Relaxed crystal structures

NaSrNiH6 (F-43m), relaxed in r2SCAN:
{"group": "F-43m", "cell": {"a": 7.226}, "sites": [["Na", "4a", 0, 0, 0], ["Sr", "4b", 0.5, 0.5, 0.5], ["Ni", "4c", 0.25, 0.25, 0.25], ["H", "24g", 0.0346, 0.25, 0.25]]}

HfV2H4 (I41/a), relaxed in PBEsol:
{"group": "I4_1/a", "origin": 2, "cell": {"a": 5.361, "c": 7.748}, "sites": [["Hf", "4a", 0, 0.25, 0.125], ["V", "8d", 0, 0, 0.5], ["H", "16f", 0.1815, 0.0673, 0.3136]]}

SrNiH6 (R-3m), relaxed in r2SCAN:
{"group": "R-3m", "cell": {"a": 4.695, "c": 11.779}, "sites": [["Sr", "3a", 0, 0, 0], ["Ni", "3b", 0, 0, 0.5], ["H", "18h", 0.1516, 0.8484, 0.43]]}

SrNiH6 (R-3m), relaxed in r2SCAN:
{"group": "R-3m", "cell": {"a": 6.544, "c": 6.277}, "sites": [["Sr", "3a", 0, 0, 0], ["Ni", "3b", 0, 0, 0.5], ["H", "18h", 0.1064, 0.8936, 0.6387]]}
